Relaxed structures: P63mc AlN(10-10) on P42/mnm SnO2(100)

5 cells of AlN(10-10) on 5 of SnO2(100), with [1-21-3] along [01-1]; the film is strained by +1.2% and −2.4% in the plane and +0.4% along its normal. The learned potential PET-MAD placed the film on the substrate, for up to three pairs of terminations. DFT then relaxed up to 6 Å on each side of the interface, with the rest of the substrate held and the rest of the film rigid, and the same atoms of each slab alone.

The interface (70 Al, 70 N, 80 O and 40 Sn atoms), relaxed in r2SCAN+rVV10:
260
Lattice="3.2048 4.7519 0 -9.6145 9.5039 0 0 0 50.4" pbc="T T F"
O -0.001 1.725 6.623
O -6.41 6.477 6.623
O -3.206 6.477 6.623
O -0.001 6.477 6.623
O -6.41 11.229 6.623
Sn -1.603 2.321 7.657
Sn -4.808 7.073 7.657
Sn -1.604 7.073 7.657
Sn -8.013 11.825 7.657
Sn -4.808 11.825 7.657
O -3.205 3.425 8.516
O 0 3.425 8.516
O -6.41 8.177 8.516
O -3.205 8.177 8.516
O -6.41 12.929 8.516
O -4.809 5.725 9.174
O -1.604 5.725 9.174
O 1.601 5.725 9.174
O -8.013 10.477 9.174
O -4.809 10.477 9.174
Sn -0.001 0.005 10.059
Sn -3.206 4.757 10.059
Sn -0.001 4.757 10.059
Sn -6.411 9.509 10.059
Sn -3.206 9.509 10.059
O -1.604 3.822 10.966
O 1.601 3.822 10.966
O -8.013 8.574 10.966
O -4.809 8.574 10.966
O -1.604 8.574 10.966
O 0 1.451 11.518
O -3.205 6.203 11.518
O 0 6.203 11.518
O -6.41 10.955 11.518
O -3.205 10.955 11.518
Sn -1.602 2.376 12.431
Sn 1.602 2.376 12.431
Sn -4.807 7.128 12.431
Sn -1.602 7.128 12.431
Sn -4.807 11.88 12.431
O -3.205 3.3 13.354
O 0 3.3 13.354
O -6.41 8.052 13.354
O -3.205 8.052 13.354
O -6.41 12.803 13.354
O -4.807 5.676 13.883
O -1.602 5.676 13.883
O 1.602 5.676 13.883
O -8.012 10.427 13.883
O -4.807 10.427 13.883
Sn 0 0 14.807
Sn -3.205 4.752 14.807
Sn 0 4.752 14.807
Sn -6.41 9.504 14.807
Sn -3.205 9.504 14.807
O -1.602 3.828 15.73
O 1.602 3.828 15.73
O -8.012 8.58 15.73
O -4.807 8.58 15.73
O -1.602 8.58 15.73
O 0 1.452 16.259
O -3.205 6.204 16.259
O 0 6.204 16.259
O -6.41 10.956 16.259
O -3.205 10.956 16.259
Sn -1.602 2.376 17.183
Sn 1.602 2.376 17.183
Sn -4.807 7.128 17.183
Sn -1.602 7.128 17.183
Sn -4.807 11.88 17.183
O -3.205 3.3 18.106
O 0 3.3 18.106
O -6.41 8.052 18.106
O -3.205 8.052 18.106
O -6.41 12.803 18.106
O -4.807 5.676 18.635
O -1.602 5.676 18.635
O 1.602 5.676 18.635
O -8.012 10.427 18.635
O -4.807 10.427 18.635
Sn 0 0 19.559
Sn -3.205 4.752 19.559
Sn 0 4.752 19.559
Sn -6.41 9.504 19.559
Sn -3.205 9.504 19.559
O -1.617 3.851 20.469
O 1.633 3.853 20.522
O -8.044 8.553 20.451
O -4.795 8.57 20.471
O -1.589 8.621 20.527
O -0.018 1.572 20.873
O -3.162 6.284 20.939
O -3.229 10.931 20.988
O 0.01 6.19 21.071
O -6.396 10.911 21.089
Sn -1.585 2.413 21.915
Sn 1.572 2.373 21.933
Sn -4.796 7.066 21.895
Sn -4.794 11.864 21.93
Sn -1.598 7.175 21.969
O -6.419 8.136 22.588
O 0 3.376 22.772
O -3.189 3.274 22.951
O -3.212 7.972 22.99
O -8.244 10.163 23.011
O -6.378 12.546 23.139
O -1.682 5.484 23.176
O 1.84 5.711 23.368
O -4.807 5.761 23.377
O -4.641 10.397 23.534
Sn -6.46 9.661 23.861
Sn 0.096 4.949 24.048
Sn -3.267 4.928 24.3
Sn -6.379 14.206 24.582
Sn -3.563 8.995 24.709
O -5.521 8.234 24.991
O 1.327 3.754 25.06
O -0.351 6.371 25.239
O -1.641 8.892 25.272
O -7.619 10.12 25.351
N -2.744 5.391 26.524
Al -5.528 7.757 26.748
N -5.14 11.199 26.742
N -6.466 14.039 26.727
N -1.23 2.663 26.752
Al 1.404 3.786 26.841
Al 0.295 6.69 26.802
N -3.749 8.441 26.792
Al -4.421 4.662 26.931
Al -6.829 10.508 26.889
Al -1.423 4.288 27.528
Al -2.683 7.066 27.529
Al -0.148 1.472 27.614
N -5.451 6.064 27.603
Al -5.238 12.837 27.577
N 0.302 5.027 27.677
N -0.965 7.774 27.719
N -6.716 8.826 27.691
Al -3.997 10.104 27.657
N -8.022 11.672 27.705
N -0.644 1.219 29.438
N -1.934 4.101 29.396
Al -4.944 6.223 29.441
N -3.204 6.914 29.38
N -5.76 12.653 29.423
Al 0.821 5.249 29.457
Al -0.443 8.082 29.472
Al -6.211 9.06 29.469
N -4.469 9.794 29.455
Al -7.496 11.92 29.474
Al -0.783 2.882 30.312
Al -2.058 5.726 30.32
N -6.08 7.412 30.346
Al -3.33 8.568 30.317
N -1.601 9.313 30.324
Al -9.102 9.54 30.331
N -7.359 10.265 30.347
Al -4.622 11.448 30.337
N 0.956 3.605 30.351
N -0.319 6.449 30.361
N -1.275 2.66 32.137
Al 1.474 3.832 32.135
Al -4.295 4.782 32.135
N -2.557 5.511 32.137
Al 0.192 6.683 32.135
Al -5.577 7.633 32.135
N -3.839 8.362 32.137
Al -6.859 10.485 32.135
N -5.121 11.214 32.137
N -6.403 14.065 32.137
Al -0.129 1.456 33.034
Al -1.411 4.307 33.034
N 0.327 5.035 33.032
N -5.442 5.986 33.032
Al -2.692 7.158 33.034
N -0.955 7.887 33.032
N -6.724 8.837 33.032
Al -3.974 10.009 33.034
N -8.006 11.688 33.032
Al -5.256 12.861 33.034
N -0.634 1.235 34.834
N -1.916 4.086 34.834
Al 0.833 5.257 34.832
Al -4.936 6.208 34.832
N -3.198 6.937 34.834
Al -0.449 8.109 34.832
Al -6.218 9.059 34.832
N -4.48 9.788 34.834
Al -7.5 11.91 34.832
N -5.762 12.639 34.834
Al -0.77 2.881 35.731
N 0.968 3.61 35.728
Al -2.052 5.733 35.731
N -0.314 6.461 35.728
N -6.083 7.411 35.728
Al -3.334 8.584 35.731
N -1.596 9.312 35.728
Al -9.102 9.534 35.731
N -7.365 10.263 35.728
Al -4.615 11.435 35.731
N -1.275 2.66 37.531
Al 1.474 3.832 37.529
Al -4.295 4.782 37.529
N -2.557 5.511 37.531
Al 0.192 6.683 37.529
Al -5.577 7.633 37.529
N -3.839 8.362 37.531
Al -6.859 10.485 37.529
N -5.121 11.214 37.531
N -6.403 14.065 37.531
Al -0.129 1.456 38.427
Al -1.411 4.307 38.427
N 0.327 5.035 38.425
N -5.442 5.986 38.425
Al -2.692 7.158 38.427
N -0.955 7.887 38.425
N -6.724 8.837 38.425
Al -3.974 10.009 38.427
N -8.006 11.688 38.425
Al -5.256 12.861 38.427
N -0.641 1.232 40.228
N -1.923 4.084 40.228
Al 0.821 5.254 40.232
Al -4.948 6.204 40.232
N -3.205 6.935 40.228
Al -0.461 8.105 40.232
Al -6.23 9.056 40.232
N -4.487 9.786 40.228
Al -7.512 11.907 40.232
N -5.769 12.637 40.228
Al -0.761 2.887 41.08
N 0.967 3.612 41.117
Al -2.042 5.738 41.08
N -0.315 6.463 41.117
N -6.083 7.413 41.117
Al -3.324 8.589 41.08
N -1.596 9.314 41.117
Al -9.093 9.54 41.08
N -7.365 10.265 41.117
Al -4.606 11.441 41.08
N -1.298 2.649 42.926
N -2.58 5.501 42.926
N -3.862 8.352 42.926
N -5.144 11.203 42.926
N -6.426 14.054 42.926
Al 1.448 3.825 42.994
Al -4.32 4.776 42.994
Al 0.166 6.677 42.994
Al -5.602 7.627 42.994
Al -6.884 10.478 42.994
Al -0.023 1.504 43.573
Al -1.305 4.356 43.573
Al -2.587 7.207 43.573
Al -3.869 10.058 43.573
Al -5.151 12.909 43.573
N 0.311 5.032 43.774
N -5.458 5.982 43.774
N -0.971 7.883 43.774
N -6.74 8.833 43.774
N -8.022 11.684 43.774

The strained slab of P63mc AlN(10-10) alone (70 Al and 70 N atoms), relaxed in r2SCAN+rVV10:
140
Lattice="3.2048 4.7519 0 -9.6145 9.5039 0 0 0 30.24" pbc="T T F"
N -1.272 2.68 6.619
N -2.554 5.531 6.619
N -3.836 8.382 6.619
N -5.118 11.233 6.619
N -6.4 14.085 6.619
Al 1.601 3.903 6.822
Al -4.168 4.853 6.822
Al 0.319 6.754 6.822
Al -5.45 7.705 6.822
Al -6.732 10.556 6.822
Al -0.134 1.474 7.398
Al -1.416 4.326 7.398
Al -2.698 7.177 7.398
Al -3.98 10.028 7.398
Al -5.262 12.879 7.398
N 0.324 5.048 7.478
N -5.445 5.998 7.478
N -0.958 7.899 7.478
N -6.727 8.849 7.478
N -8.009 11.7 7.478
N -0.616 1.261 9.278
N -1.898 4.113 9.278
Al 0.861 5.288 9.313
Al -4.907 6.238 9.313
N -3.18 6.964 9.278
Al -0.421 8.139 9.313
Al -6.189 9.089 9.313
N -4.462 9.815 9.278
Al -7.471 11.941 9.313
N -5.744 12.666 9.278
Al -0.761 2.905 10.161
N 0.983 3.634 10.173
Al -2.043 5.756 10.161
N -0.299 6.485 10.173
N -6.068 7.436 10.173
Al -3.325 8.607 10.161
N -1.581 9.337 10.173
Al -9.094 9.557 10.161
N -7.35 10.287 10.173
Al -4.607 11.458 10.161
N -1.256 2.688 11.976
Al 1.494 3.859 11.974
Al -4.275 4.81 11.974
N -2.537 5.539 11.976
Al 0.212 6.711 11.974
Al -5.557 7.661 11.974
N -3.819 8.39 11.976
Al -6.839 10.512 11.974
N -5.101 11.241 11.976
N -6.383 14.092 11.976
Al -0.109 1.483 12.872
Al -1.391 4.335 12.872
N 0.347 5.063 12.87
N -5.422 6.013 12.87
Al -2.673 7.186 12.872
N -0.935 7.914 12.87
N -6.704 8.865 12.87
Al -3.954 10.037 12.872
N -7.986 11.716 12.87
Al -5.237 12.888 12.872
N -0.615 1.262 14.672
N -1.897 4.113 14.672
Al 0.853 5.285 14.67
Al -4.916 6.235 14.67
N -3.178 6.964 14.672
Al -0.429 8.136 14.67
Al -6.198 9.086 14.67
N -4.46 9.816 14.672
Al -7.48 11.938 14.67
N -5.742 12.667 14.672
Al -0.75 2.909 15.569
N 0.988 3.638 15.567
Al -2.032 5.76 15.569
N -0.294 6.489 15.567
N -6.063 7.439 15.567
Al -3.314 8.611 15.569
N -1.576 9.34 15.567
Al -9.082 9.562 15.569
N -7.345 10.29 15.567
Al -4.596 11.463 15.569
N -1.256 2.688 17.369
Al 1.494 3.859 17.367
Al -4.275 4.81 17.367
N -2.537 5.539 17.369
Al 0.212 6.711 17.367
Al -5.557 7.661 17.367
N -3.819 8.39 17.369
Al -6.839 10.512 17.367
N -5.101 11.241 17.369
N -6.383 14.092 17.369
Al -0.109 1.483 18.266
Al -1.391 4.335 18.266
N 0.347 5.063 18.264
N -5.422 6.013 18.264
Al -2.673 7.186 18.266
N -0.935 7.914 18.264
N -6.704 8.865 18.264
Al -3.954 10.037 18.266
N -7.986 11.716 18.264
Al -5.237 12.888 18.266
N -0.622 1.26 20.066
N -1.903 4.111 20.066
Al 0.841 5.282 20.071
Al -4.928 6.232 20.071
N -3.185 6.962 20.066
Al -0.441 8.133 20.071
Al -6.21 9.083 20.071
N -4.467 9.813 20.066
Al -7.492 11.934 20.071
N -5.749 12.665 20.066
Al -0.741 2.915 20.918
Al -2.022 5.766 20.918
Al -3.304 8.617 20.918
Al -9.073 9.567 20.918
Al -4.586 11.468 20.918
N 0.987 3.639 20.956
N -0.295 6.491 20.956
N -6.063 7.441 20.956
N -1.577 9.342 20.956
N -7.345 10.292 20.956
N -1.278 2.677 22.764
Al 1.468 3.853 22.833
Al -4.3 4.803 22.833
N -2.56 5.528 22.764
Al 0.186 6.704 22.833
Al -5.582 7.655 22.833
N -3.842 8.379 22.764
Al -6.864 10.506 22.833
N -5.124 11.23 22.764
N -6.406 14.082 22.764
Al -0.003 1.532 23.411
Al -1.285 4.383 23.411
Al -2.567 7.234 23.411
Al -3.849 10.086 23.411
Al -5.131 12.937 23.411
N 0.33 5.059 23.613
N -5.438 6.01 23.613
N -0.951 7.91 23.613
N -6.72 8.861 23.613
N -8.002 11.712 23.613
